Relaxed structures: F-43m AlP(110) on Pm-3m LaAlO3(110)

1 cell of AlP(110) on 1 of LaAlO3(110), with [1-10] along [001]; the film is strained by −2.3% and −2.3% in the plane and +1.5% along its normal. The learned potential PET-MAD placed the film on the substrate, for up to three pairs of terminations. DFT then relaxed up to 6 Å on each side of the interface, with the rest of the substrate held and the rest of the film rigid, and the same atoms of each slab alone.

The strained slab of F-43m AlP(110) alone (10 Al and 10 P atoms), relaxed in r2SCAN+rVV10:
20
Lattice="3.7748 0 0 0 5.3384 0 0 0 32" pbc="T T F"
P 0.009 1.433 6.957
Al 1.897 2.569 7.585
Al 0.01 0.312 9.036
P 1.897 4.272 9.156
P 0.01 1.57 11.068
Al 1.897 2.952 11.118
Al 0.009 0.297 13.059
P 1.898 4.269 13.059
P 0.01 1.599 15.02
Al 1.896 2.966 15.02
Al 0.009 0.297 16.981
P 1.898 4.269 16.981
P 0.01 1.599 18.942
Al 1.896 2.966 18.942
Al 0.011 0.275 20.871
P 1.899 4.241 20.922
P 0.013 1.597 22.827
Al 1.901 2.966 22.943
Al 0.009 5.221 24.383
P 1.898 4.101 25.015
